Relaxed structures from a DFT study of these cases:
- an In vacancy near the interface of amorphous Al2O3 on amorphous In3GaZn2O8
- an In vacancy with added 3 H near the interface of amorphous Al2O3 on amorphous In3GaZn2O8

They can include metastable forms and reference structures, such as a clean host or a free molecule. Learned potentials proposed many of the starting structures, and made any amorphous part.

A periodic cell (Al52Ga10H3In29O158Zn20), relaxed in r2SCAN:
272
Lattice="11 0 0 0 11 0 0 0 26.1985" pbc="T T T"
O 7.539 9.479 0.244
O 0.33 10.074 0.205
In 8.239 3.521 0.391
In 2.552 3.761 0.645
O 5.545 7.162 0.62
Zn 6.938 0.241 0.822
Zn 3.586 0.356 0.773
O 9.213 5.191 1.008
Ga 5.729 5.273 1.053
In 3.47 7.467 1.107
In 9.397 9.124 1.081
O 5.966 3.195 1.155
O 1.319 7.739 1.157
O 3.851 5.229 1.421
In 0.082 6.038 1.411
Zn 0.051 2.423 1.625
O 9.181 2.249 1.704
O 3.272 9.691 1.74
O 3.288 2.051 1.909
Zn 1.337 9.733 1.954
O 1.035 3.987 2.267
O 5.851 0.12 2.436
O 9.447 7.499 2.397
O 0.867 0.801 2.572
O 8.848 10.542 2.563
Zn 8.449 5.744 2.716
In 5.324 2.129 2.805
O 6.516 5.645 2.766
O 3.951 7.282 3.165
Zn 4.142 5.21 3.426
Ga 10.315 0.108 3.519
Ga 2.341 1.562 3.475
Zn 8.873 2.758 3.522
O 0.58 6.523 3.604
O 0.235 9.452 3.613
In 4.296 9.491 3.566
O 7.166 1.996 3.931
O 9.443 4.532 4.012
Ga 10.201 7.744 4.104
O 4.719 3.545 4.212
O 6.154 8.951 4.237
In 7.267 10.728 4.154
O 3.587 0.425 4.273
In 0.658 4.451 4.315
Zn 2.322 7.144 4.281
O 10.055 1.543 4.594
In 6.411 6.91 4.59
O 2.666 5.315 4.83
O 1.789 2.607 4.889
O 8.543 7.154 4.997
O 2.947 8.755 5.192
Zn 1.177 9.516 5.352
O 8.88 10.204 5.538
In 6.336 2.91 5.628
O 6.856 5.028 5.71
O 10.858 8.118 5.876
O 6.358 0.542 5.985
Zn 4.317 0.564 6.063
In 8.97 5.025 6.059
In 3.164 3.933 6.208
O 0.121 4.866 6.303
O 5.117 6.924 6.26
In 9.18 1.083 6.463
Zn 1.21 1.622 6.525
O 4.548 2.44 6.649
O 8.157 2.987 6.754
In 8.903 8.446 6.815
O 1.222 10.688 6.829
Zn 0.411 6.595 7.055
In 3.883 8.305 7.095
Zn 5.847 5.497 7.343
O 10.648 1.966 7.54
O 9.388 6.468 7.633
O 4.31 10.341 7.605
O 2.144 2.888 7.735
O 1.785 7.799 7.849
O 7.146 8.761 7.884
In 6.427 10.798 8.001
O 4.203 4.774 8.188
Ga 0.963 9.52 8.196
O 8.366 0.562 8.353
In 4.021 2.63 8.745
O 10.201 9.211 8.772
O 5.963 1.743 8.947
In 7.802 2.792 8.859
O 6.875 4.866 8.939
In 0.413 3.039 9.103
Zn 8.706 5.619 9.235
O 4.332 8.047 9.19
O 9.48 3.867 9.697
Zn 2.354 7.585 9.804
In 6.537 8.134 9.765
O 1.826 9.697 9.821
In 3.975 10.136 9.91
O 3.288 1.13 9.992
In 9.332 0.082 10.113
In 4.974 5.261 10.165
O 6.107 10.162 10.182
Ga 10.221 8.096 10.32
O 10.893 1.372 10.397
O 1.856 3.818 10.378
O 8.588 7.236 10.354
O 0.609 6.959 10.611
Zn 1.556 0.47 10.708
O 7.99 1.656 10.842
O 4.673 3.307 10.784
Zn 5.981 1.606 10.937
O 3.23 6.326 11.089
O 6.132 6.654 11.166
O 9.933 9.558 11.5
Ga 3.01 2.844 11.581
In 9.268 2.905 11.843
In 1.365 5.334 11.84
H 3.603 6.827 11.832
Zn 7.956 6.351 12.044
O 3.629 9.797 12.001
O 2.1 1.416 12.323
H 5.843 7.69 12.273
O 10.855 3.973 12.433
O 7.997 4.523 12.571
O 5.372 1.214 12.693
O 2.874 4.18 12.854
Zn 5.316 10.291 12.883
O 5.784 8.353 13.015
O 10.018 1.383 13.307
Ga 9.914 9.016 13.278
O 8.62 7.673 13.367
Ga 0.845 1.437 13.614
H 4.387 7.728 13.598
In 2.439 9.375 13.566
O 0.595 8.346 13.726
O 0.848 5.673 14.001
O 3.503 7.441 13.951
Ga 5.88 2.101 14.179
O 5.7 3.952 14.202
Al 10.952 4.199 14.162
Zn 3.947 4.75 14.212
Al 7.55 4.235 14.256
O 7.694 2.434 14.47
O 1.312 10.907 14.518
In 7.119 8.439 14.619
O 6.319 10.379 14.648
O 0.911 2.866 14.769
O 9.397 9.921 14.824
O 9.428 4.488 15.026
Al 0.682 7.075 14.957
In 9.129 1.082 15.209
O 7.282 5.727 15.35
O 3.032 9.331 15.658
O 5.229 1.567 15.885
O 4.039 5.745 15.917
O 10.146 7.246 15.851
Al 3.621 7.612 15.885
Al 8.957 5.93 15.988
O 5.588 7.66 15.981
Al 6.113 0.043 16.247
O 1.907 6.856 16.171
Al 1.8 10.493 16.207
Al 9.732 8.963 16.313
O 2.96 3.496 16.352
Al 5.763 5.837 16.405
Al 1.226 2.629 16.531
O 8.05 8.475 16.643
O 10.368 2.034 16.713
Al 2.359 5.162 16.683
O 7.79 0.388 16.767
O 2.032 1.097 16.856
Al 4.511 2.851 16.935
O 0.275 9.693 16.916
O 0.599 4.313 17.045
O 5.725 4.159 17.211
Al 9.761 3.555 17.411
O 5.466 9.848 17.386
Al 6.506 8.274 17.502
O 8.864 5.135 17.556
O 8.019 2.863 17.843
O 3.815 7.75 17.864
O 6.601 6.394 17.978
Al 7.237 4.427 18.133
O 2.574 10.236 18.209
Al 7.888 1.201 18.333
O 4.199 1.996 18.431
O 2.511 5.311 18.44
Al 4.071 9.401 18.358
Al 2.526 1.111 18.688
Al 0.816 9.617 18.656
O 1.409 2.564 18.771
Al 2.676 6.961 18.957
Al 1.074 4.372 19.071
O 6.452 0.595 19.178
O 10.181 3.487 19.2
O 1.294 7.999 19.16
O 6.787 8.551 19.254
O 10.122 9.095 19.261
O 9.304 0.872 19.354
O 0.769 0.202 19.547
Al 10.865 1.841 19.521
O 0.007 5.758 19.451
Al 7.18 6.817 19.697
O 7.468 4.743 19.883
Al 10.631 7.445 19.91
Al 5.049 1.551 19.959
Al 9.403 5.043 19.96
O 8.89 6.817 20.04
O 4.502 9.372 20.148
Al 6.35 10.008 20.3
Al 9.448 10.35 20.263
O 3.32 0.891 20.394
O 3.397 6.793 20.553
O 1.81 4.313 20.889
O 5.896 6.408 20.875
O 5.873 2.85 20.96
O 7.943 10.218 21.08
O 0.416 1.905 21.261
Al 6.098 4.652 21.321
Al 4.792 7.782 21.306
O 5.533 0.382 21.393
Al 0.927 0.193 21.451
O 2.05 9.83 21.548
Al 3.763 10.5 21.485
O 9.799 4.648 21.643
Al 2.906 5.503 21.64
O 0.116 7.442 21.625
O 10.386 10.406 21.734
O 6.133 8.802 21.979
Al 1.34 3.1 22.082
O 4.326 4.586 22.207
Al 6.464 1.698 22.297
Al 1.667 8.161 22.393
Al 0.074 5.765 22.531
O 3.588 8.277 22.591
O 8.13 2.284 22.684
Al 7.523 9.58 22.668
O 7.145 4.855 22.83
O 1.851 6.308 22.803
O 2.731 2.414 22.999
Al 8.772 4.072 22.968
O 0.61 4.048 23.329
O 3.947 10.916 23.302
O 0.978 0.421 23.433
Al 10.421 10.006 23.434
Al 4.104 3.408 23.515
O 8.947 8.905 23.481
O 7 0.089 23.579
O 5.55 2.394 23.687
O 9.803 5.896 23.791
Al 2.613 0.862 23.88
O 0.712 8.809 23.864
O 4.962 6.432 24.084
Al 6.512 5.761 24.238
Al 4.104 7.903 24.217
Al 8.486 1.479 24.257
Al 9.211 7.384 24.431
Al 5.376 10.8 24.358
O 9.795 0.321 24.571
O 9.302 3.359 24.593
O 7.513 7.115 24.844
O 5.346 9.095 24.822
Al 0.03 3.86 24.96
O 3.972 3.394 25.297
Al 0.494 0.615 25.363
O 2.78 8.048 25.352
O 2.314 0.628 25.558
Al 5.65 2.588 25.598
O 6.556 4.603 25.576
Al 0.986 8.412 25.628
O 7.424 1.784 25.659
O 5.154 0.766 25.834
O 10.229 7.775 25.811
Al 6.513 8.213 25.832
O 0.419 2.339 25.858
O 0.986 4.96 25.963

A periodic cell (Al52Ga10H3In29O158Zn20, charge +4), relaxed in r2SCAN:
272
Lattice="11 0 0 0 11 0 0 0 26.1985" pbc="T T T"
O 0.313 10.081 0.221
O 7.526 9.496 0.256
In 8.248 3.538 0.389
In 2.551 3.78 0.636
O 5.548 7.167 0.639
Zn 6.914 0.258 0.799
Zn 3.585 0.365 0.768
O 9.215 5.194 1.045
In 9.391 9.139 1.048
Ga 5.727 5.282 1.058
In 3.475 7.472 1.115
O 5.977 3.229 1.171
O 1.325 7.757 1.186
O 3.848 5.237 1.443
In 0.071 6.072 1.388
Zn 0.053 2.491 1.599
O 9.194 2.25 1.707
O 3.27 9.699 1.741
O 3.296 2.071 1.922
Zn 1.336 9.725 1.948
O 1.046 4.014 2.293
O 5.832 0.143 2.446
O 9.429 7.532 2.399
O 0.863 0.829 2.523
O 8.831 10.553 2.552
Zn 8.436 5.78 2.714
In 5.32 2.161 2.794
O 6.505 5.634 2.802
O 3.961 7.287 3.196
Ga 10.319 0.167 3.415
Ga 2.314 1.576 3.448
Zn 4.081 5.2 3.424
Zn 8.861 2.783 3.497
O 0.555 6.549 3.642
O 0.208 9.493 3.625
In 4.281 9.506 3.553
O 7.161 2.028 3.944
O 9.417 4.54 4.04
Ga 10.192 7.786 4.085
In 7.256 10.73 4.081
O 3.498 0.401 4.285
O 4.665 3.538 4.262
In 0.619 4.476 4.32
Zn 2.308 7.152 4.265
O 6.122 8.979 4.281
In 6.346 6.927 4.534
O 10.065 1.543 4.58
O 1.744 2.588 4.898
O 2.622 5.32 4.865
O 8.514 7.138 4.987
O 2.897 8.771 5.202
Zn 1.145 9.568 5.332
In 6.317 2.933 5.623
O 8.779 10.196 5.568
O 6.816 5.035 5.793
O 6.304 0.553 5.924
O 10.828 8.147 5.913
Zn 4.28 0.569 6.009
In 8.932 5.06 6.045
In 3.147 3.825 6.107
O 5.059 6.968 6.221
In 9.161 1.067 6.385
O 0.073 4.826 6.359
Zn 1.134 1.603 6.508
O 4.551 2.4 6.687
In 8.842 8.41 6.74
O 8.11 2.951 6.809
O 1.235 10.678 6.875
Zn 0.376 6.585 7.016
In 3.808 8.296 7.059
Zn 5.737 5.567 7.315
O 10.578 1.883 7.607
O 4.318 10.339 7.623
O 2.129 2.829 7.739
O 9.332 6.474 7.668
In 6.454 10.755 7.831
O 1.77 7.777 7.884
O 7.13 8.767 7.862
O 4.194 4.718 8.206
Ga 0.931 9.477 8.186
O 8.387 0.43 8.352
In 4.025 2.603 8.727
In 7.961 2.484 8.847
O 10.216 9.189 8.872
O 5.991 1.68 9.013
In 0.396 3.078 9.04
O 6.61 5.757 9.107
Zn 8.657 5.588 9.233
O 4.305 8.054 9.262
In 6.566 7.861 9.608
O 9.351 3.833 9.699
In 3.946 10.168 9.744
Zn 2.285 7.558 9.81
O 1.846 9.72 9.834
O 3.32 1.145 10.123
In 9.459 10.983 10.073
In 4.79 5.295 10.152
O 6.088 9.966 10.183
O 10.855 1.438 10.425
O 1.851 3.68 10.414
Ga 10.208 8.026 10.379
O 8.558 7.189 10.452
Zn 1.481 0.504 10.628
O 0.595 6.875 10.625
H 6.646 10.565 10.698
O 4.679 3.335 10.789
O 7.984 1.5 10.904
Zn 6.023 1.908 11.036
O 3.167 6.298 11.159
O 6.009 6.704 11.493
O 9.974 9.523 11.539
Ga 3.035 2.66 11.591
In 1.35 5.204 11.841
In 9.233 2.834 11.905
H 3.607 6.723 11.906
H 4.07 8.691 12.053
O 3.721 9.603 12.08
Zn 8.092 6.332 12.172
O 2.108 1.111 12.417
O 10.814 3.945 12.488
O 7.931 4.483 12.515
O 5.28 7.409 12.541
O 5.317 1.263 12.726
O 2.855 3.986 12.859
O 6.068 8.536 12.865
Zn 5.344 10.415 13.12
O 9.995 1.333 13.313
Ga 9.93 9.046 13.325
O 8.687 7.666 13.441
In 2.225 9.81 13.506
Ga 0.789 1.509 13.642
O 0.676 8.413 13.665
O 0.919 5.719 13.978
Ga 5.918 2.123 14.244
O 5.696 3.95 14.22
Al 7.551 4.266 14.244
Al 10.966 4.266 14.214
O 7.733 2.447 14.435
Zn 3.819 4.395 14.391
O 1.166 0.029 14.699
In 7.206 8.436 14.717
O 6.376 10.389 14.725
O 0.936 2.915 14.766
O 9.392 4.574 14.936
Al 0.718 7.145 14.928
O 9.395 9.914 14.872
In 9.142 1.087 15.258
O 7.275 5.825 15.274
O 3.052 9.295 15.417
O 4.031 5.894 15.751
O 10.185 7.288 15.819
O 5.248 1.577 15.918
Al 8.962 5.99 15.952
O 5.584 7.739 15.981
Al 3.651 7.697 16.107
O 3.039 3.601 16.249
O 1.934 6.962 16.152
Al 6.144 0.074 16.341
Al 5.759 5.886 16.337
Al 1.869 10.511 16.304
Al 9.774 8.978 16.386
Al 1.219 2.664 16.556
O 10.378 2.094 16.703
Al 2.3 5.231 16.664
O 8.087 8.466 16.697
O 7.825 0.411 16.808
O 2.117 1.168 16.845
O 0.615 4.39 16.91
O 0.327 9.697 16.934
Al 4.537 2.897 16.956
O 5.732 4.224 17.14
Al 9.741 3.591 17.435
O 5.458 9.854 17.407
O 8.852 5.165 17.489
Al 6.527 8.289 17.555
O 8.008 2.902 17.849
O 3.819 7.801 17.922
O 6.585 6.432 17.953
Al 7.23 4.488 18.117
O 2.611 10.23 18.093
Al 7.899 1.246 18.382
O 2.508 5.36 18.409
O 4.211 2.086 18.453
Al 4.109 9.45 18.46
Al 2.542 1.172 18.7
O 1.415 2.643 18.693
Al 0.829 9.647 18.685
Al 2.679 6.981 19.024
Al 1.107 4.422 19.144
O 6.446 0.614 19.167
O 10.203 3.535 19.188
O 1.319 8.041 19.19
O 6.787 8.57 19.287
O 10.136 9.141 19.253
O 9.337 0.902 19.36
O 0.02 5.799 19.442
O 0.852 0.268 19.493
Al 10.886 1.878 19.512
Al 7.187 6.827 19.724
O 7.484 4.8 19.86
Al 10.638 7.484 19.932
Al 5.072 1.587 19.979
Al 9.414 5.085 19.987
O 8.905 6.857 20.033
O 4.509 9.391 20.197
Al 9.442 10.377 20.278
O 3.356 0.891 20.357
Al 6.358 10.022 20.36
O 3.421 6.802 20.587
O 1.839 4.338 20.893
O 5.908 6.426 20.898
O 5.905 2.879 20.966
O 7.952 10.257 21.107
O 0.458 1.943 21.227
O 5.547 0.416 21.404
Al 6.097 4.672 21.355
Al 4.813 7.788 21.372
Al 0.948 0.232 21.47
O 2.061 9.863 21.534
Al 3.773 10.528 21.517
O 9.82 4.67 21.647
O 0.124 7.471 21.638
Al 2.923 5.525 21.689
O 10.411 10.435 21.719
O 6.151 8.834 21.997
Al 1.356 3.125 22.097
O 4.34 4.599 22.227
Al 6.488 1.725 22.319
Al 1.675 8.196 22.411
Al 0.082 5.796 22.554
O 3.587 8.319 22.61
O 8.152 2.312 22.697
Al 7.54 9.608 22.703
O 7.161 4.879 22.839
O 1.855 6.338 22.823
O 2.745 2.432 22.999
Al 8.791 4.108 22.987
O 0.624 4.078 23.333
O 3.954 10.948 23.314
O 0.985 0.462 23.414
Al 10.435 10.036 23.43
Al 4.115 3.419 23.53
O 8.97 8.926 23.491
O 7.008 0.114 23.598
O 5.563 2.416 23.7
O 9.793 5.902 23.795
Al 2.615 0.886 23.893
O 0.727 8.849 23.874
O 4.98 6.476 24.057
Al 6.52 5.785 24.243
Al 4.102 7.932 24.237
Al 8.503 1.508 24.27
Al 9.215 7.397 24.436
Al 5.382 10.826 24.373
O 9.81 0.343 24.577
O 9.318 3.377 24.611
O 5.338 9.122 24.845
O 7.519 7.137 24.859
Al 0.044 3.878 24.961
O 3.977 3.41 25.31
Al 0.492 0.629 25.38
O 2.777 8.046 25.37
O 2.307 0.615 25.564
Al 5.663 2.619 25.602
O 6.552 4.619 25.58
Al 0.992 8.425 25.633
O 7.43 1.808 25.671
O 10.248 7.76 25.819
Al 6.507 8.227 25.841
O 5.159 0.794 25.852
O 0.451 2.362 25.857
O 0.987 4.98 25.974

A periodic cell (Al52Ga10H3In29O158Zn20, charge +4), relaxed in r2SCAN:
272
Lattice="11 0 0 0 11 0 0 0 26.1985" pbc="T T T"
O 0.314 10.079 0.23
O 7.527 9.5 0.26
In 8.236 3.549 0.404
In 2.552 3.777 0.648
O 5.527 7.163 0.601
Zn 6.925 0.266 0.809
Zn 3.588 0.368 0.779
O 9.214 5.201 1.045
Ga 5.722 5.288 1.059
In 3.466 7.475 1.123
In 9.391 9.135 1.059
O 5.983 3.239 1.17
O 1.319 7.755 1.187
O 3.845 5.239 1.446
In 0.08 6.06 1.416
Zn 0.05 2.49 1.618
O 9.19 2.26 1.711
O 3.269 9.7 1.747
O 3.295 2.075 1.925
Zn 1.336 9.726 1.961
O 1.042 4.019 2.306
O 5.834 0.156 2.444
O 9.44 7.529 2.404
O 0.865 0.83 2.534
O 8.834 10.559 2.55
Zn 8.442 5.783 2.724
In 5.323 2.17 2.798
O 6.511 5.654 2.789
O 3.953 7.289 3.197
Ga 10.318 0.162 3.43
Zn 4.073 5.205 3.431
Ga 2.315 1.585 3.46
Zn 8.866 2.788 3.507
O 0.211 9.49 3.635
In 4.274 9.507 3.567
O 0.556 6.544 3.656
O 7.164 2.035 3.947
O 9.427 4.546 4.054
Ga 10.194 7.783 4.097
In 7.253 10.738 4.086
O 3.501 0.405 4.288
O 4.675 3.55 4.255
In 0.625 4.471 4.348
Zn 2.308 7.154 4.285
O 6.127 8.98 4.262
In 6.349 6.928 4.541
O 10.071 1.551 4.579
O 1.756 2.597 4.912
O 2.619 5.32 4.87
O 8.515 7.144 4.987
O 2.896 8.775 5.213
Zn 1.139 9.563 5.351
In 6.319 2.947 5.622
O 8.796 10.203 5.551
O 6.814 5.049 5.802
O 6.305 0.552 5.926
O 10.827 8.14 5.925
Zn 4.278 0.587 6.015
In 8.931 5.066 6.059
In 3.155 3.865 6.155
O 5.049 6.974 6.208
In 9.17 1.07 6.387
O 0.078 4.824 6.401
Zn 1.157 1.59 6.515
O 4.561 2.415 6.684
In 8.835 8.424 6.742
O 8.123 2.961 6.794
O 1.226 10.669 6.892
Zn 0.363 6.593 7.051
In 3.818 8.309 7.07
Zn 5.729 5.587 7.331
O 10.591 1.886 7.601
O 4.297 10.367 7.631
O 2.143 2.811 7.745
O 9.314 6.486 7.675
In 6.437 10.771 7.845
O 1.77 7.781 7.916
O 7.132 8.787 7.865
O 4.153 4.74 8.164
Ga 0.932 9.474 8.216
O 8.38 0.448 8.348
In 4.056 2.639 8.731
In 7.962 2.504 8.834
O 10.198 9.213 8.875
O 6.004 1.711 9.014
In 0.392 3.144 8.989
O 6.553 5.758 9.127
Zn 8.598 5.612 9.234
O 4.352 8.072 9.223
In 6.545 7.873 9.61
O 9.35 3.865 9.668
Zn 2.257 7.429 9.818
In 3.926 10.142 9.756
O 1.823 9.772 9.857
O 3.344 1.16 10.145
In 9.443 10.992 10.073
In 4.651 5.404 10.174
O 6.076 10.021 10.167
O 10.803 1.496 10.413
O 1.859 3.621 10.403
Ga 10.17 8.025 10.362
Zn 1.451 0.602 10.497
O 8.511 7.215 10.451
O 0.5 6.844 10.604
H 6.633 10.674 10.617
O 4.696 3.389 10.768
O 7.994 1.529 10.911
Zn 6.062 2.012 11.052
O 3.116 6.356 11.147
Ga 3.077 2.623 11.535
O 6.019 6.718 11.512
O 9.963 9.526 11.549
In 9.317 2.867 11.829
In 1.476 5.226 11.818
H 3.993 8.553 12.047
Zn 8.049 6.312 12.149
O 3.741 9.508 12.074
O 2.041 0.975 12.381
O 10.867 4.007 12.45
O 7.95 4.448 12.502
O 5.347 7.482 12.523
O 5.333 1.261 12.713
O 6.216 8.601 12.753
O 2.825 3.819 12.893
Zn 5.398 10.397 12.981
In 2.082 9.887 13.22
O 10.018 1.371 13.325
Ga 9.892 8.999 13.311
O 8.694 7.597 13.48
Ga 0.811 1.511 13.651
O 0.67 8.429 13.676
O 1.007 5.693 14.033
O 5.695 3.937 14.223
Al 7.565 4.234 14.223
Al 10.998 4.271 14.175
Ga 5.897 2.107 14.255
Zn 3.817 4.371 14.352
O 7.709 2.425 14.479
In 7.173 8.436 14.685
O 1.256 10.998 14.692
O 0.93 2.906 14.778
O 9.373 9.917 14.845
O 6.171 10.324 14.774
O 9.419 4.561 14.906
Al 0.735 7.141 14.918
In 9.16 1.112 15.255
O 7.282 5.789 15.261
O 3.225 9.289 15.4
H 4.084 9.756 15.363
O 4.031 5.832 15.773
O 10.201 7.282 15.815
O 5.229 1.57 15.939
Al 8.975 5.972 15.914
O 5.575 7.694 15.969
O 1.965 7.018 16.146
Al 3.696 7.591 16.148
O 3.017 3.586 16.271
Al 5.782 5.831 16.322
Al 1.808 10.554 16.329
Al 6.147 0.084 16.377
Al 9.754 8.97 16.352
Al 1.23 2.683 16.565
O 10.395 2.086 16.723
Al 2.287 5.228 16.656
O 8.066 8.463 16.662
O 7.836 0.396 16.795
O 2.112 1.178 16.868
O 0.609 4.4 16.918
O 0.307 9.694 16.923
Al 4.523 2.893 16.971
O 5.741 4.196 17.152
Al 9.756 3.596 17.432
O 5.427 9.829 17.392
O 8.854 5.158 17.461
Al 6.523 8.261 17.544
O 8.025 2.889 17.843
O 6.59 6.413 17.94
O 3.84 7.768 17.946
O 2.6 10.191 18.046
Al 7.246 4.471 18.113
Al 7.908 1.235 18.375
O 2.5 5.363 18.405
O 4.202 2.083 18.47
Al 4.097 9.429 18.474
Al 2.536 1.183 18.723
O 1.417 2.653 18.705
Al 0.824 9.635 18.687
O 6.441 0.598 19.137
Al 2.683 6.968 19.051
O 10.203 3.535 19.19
Al 1.106 4.424 19.156
O 1.324 8.033 19.19
O 6.786 8.557 19.271
O 10.14 9.136 19.26
O 9.341 0.892 19.358
O 0.017 5.798 19.444
O 0.866 0.269 19.473
Al 10.884 1.877 19.507
Al 7.186 6.811 19.717
O 7.496 4.788 19.853
Al 10.635 7.478 19.938
Al 5.076 1.567 19.983
Al 9.415 5.079 19.997
O 8.902 6.853 20.035
O 4.506 9.371 20.199
Al 9.438 10.37 20.282
O 3.36 0.861 20.356
Al 6.353 9.996 20.36
O 3.419 6.79 20.614
O 1.83 4.341 20.905
O 5.906 6.404 20.885
O 5.915 2.86 20.966
O 7.947 10.248 21.1
O 0.458 1.939 21.22
O 5.554 0.397 21.393
Al 6.098 4.654 21.357
Al 4.821 7.756 21.408
Al 0.946 0.231 21.477
O 2.044 9.854 21.52
Al 3.768 10.492 21.529
O 0.126 7.464 21.642
O 9.828 4.665 21.653
Al 2.921 5.514 21.714
O 10.406 10.439 21.72
O 6.162 8.816 21.988
Al 1.343 3.122 22.106
O 4.339 4.577 22.227
Al 6.499 1.704 22.326
Al 1.669 8.198 22.418
Al 0.083 5.796 22.567
O 3.584 8.357 22.608
O 8.158 2.316 22.704
Al 7.538 9.607 22.705
O 7.161 4.878 22.835
O 1.857 6.343 22.84
O 2.735 2.427 22.999
Al 8.794 4.119 22.997
O 0.623 4.079 23.345
O 3.954 10.955 23.312
O 0.985 0.458 23.406
Al 10.435 10.043 23.436
Al 4.114 3.4 23.53
O 8.97 8.932 23.491
O 7.001 0.115 23.587
O 5.561 2.399 23.698
O 9.779 5.904 23.791
Al 2.61 0.883 23.895
O 0.725 8.852 23.877
O 4.992 6.515 23.962
Al 6.511 5.797 24.231
Al 4.101 7.953 24.237
Al 8.526 1.536 24.284
Al 9.209 7.402 24.439
Al 5.381 10.842 24.378
O 9.816 0.352 24.584
O 9.322 3.379 24.62
O 5.339 9.136 24.844
O 7.511 7.145 24.855
Al 0.048 3.873 24.979
O 3.974 3.409 25.308
Al 0.494 0.626 25.403
O 2.775 8.045 25.369
O 2.307 0.608 25.565
Al 5.663 2.624 25.604
O 6.533 4.629 25.566
Al 0.988 8.422 25.639
O 7.432 1.816 25.67
O 10.242 7.768 25.816
Al 6.506 8.238 25.841
O 5.158 0.803 25.859
O 0.454 2.359 25.871
O 0.989 4.98 25.984
